Relaxed crystal structures

NaPt (P-6m2), relaxed in PBE:
{"group": "P-6m2", "cell": {"a": 2.832, "c": 4.924}, "sites": [["Na", "1a", 0, 0, 0], ["Pt", "1d", "1/3", "2/3", 0.5]]}

LiOs (P-6m2), relaxed in PBE:
{"group": "P-6m2", "cell": {"a": 2.634, "c": 4.598}, "sites": [["Li", "1a", 0, 0, 0], ["Os", "1d", "1/3", "2/3", 0.5]]}

ZrTe (P-6m2), relaxed in PBE:
{"group": "P-6m2", "cell": {"a": 3.794, "c": 3.89}, "sites": [["Zr", "1a", 0, 0, 0], ["Te", "1d", "1/3", "2/3", 0.5]]}

BaPt (P-6m2), relaxed in PBE:
{"group": "P-6m2", "cell": {"a": 4.391, "c": 3.96}, "sites": [["Ba", "1a", 0, 0, 0], ["Pt", "1d", "1/3", "2/3", 0.5]]}

BaAu (P-6m2), relaxed in PBE:
{"group": "P-6m2", "cell": {"a": 4.562, "c": 4.204}, "sites": [["Ba", "1a", 0, 0, 0], ["Au", "1d", "1/3", "2/3", 0.5]]}

LaY (P-6m2), relaxed in PBE:
{"group": "P-6m2", "cell": {"a": 3.705, "c": 5.903}, "sites": [["La", "1a", 0, 0, 0], ["Y", "1d", "1/3", "2/3", 0.5]]}
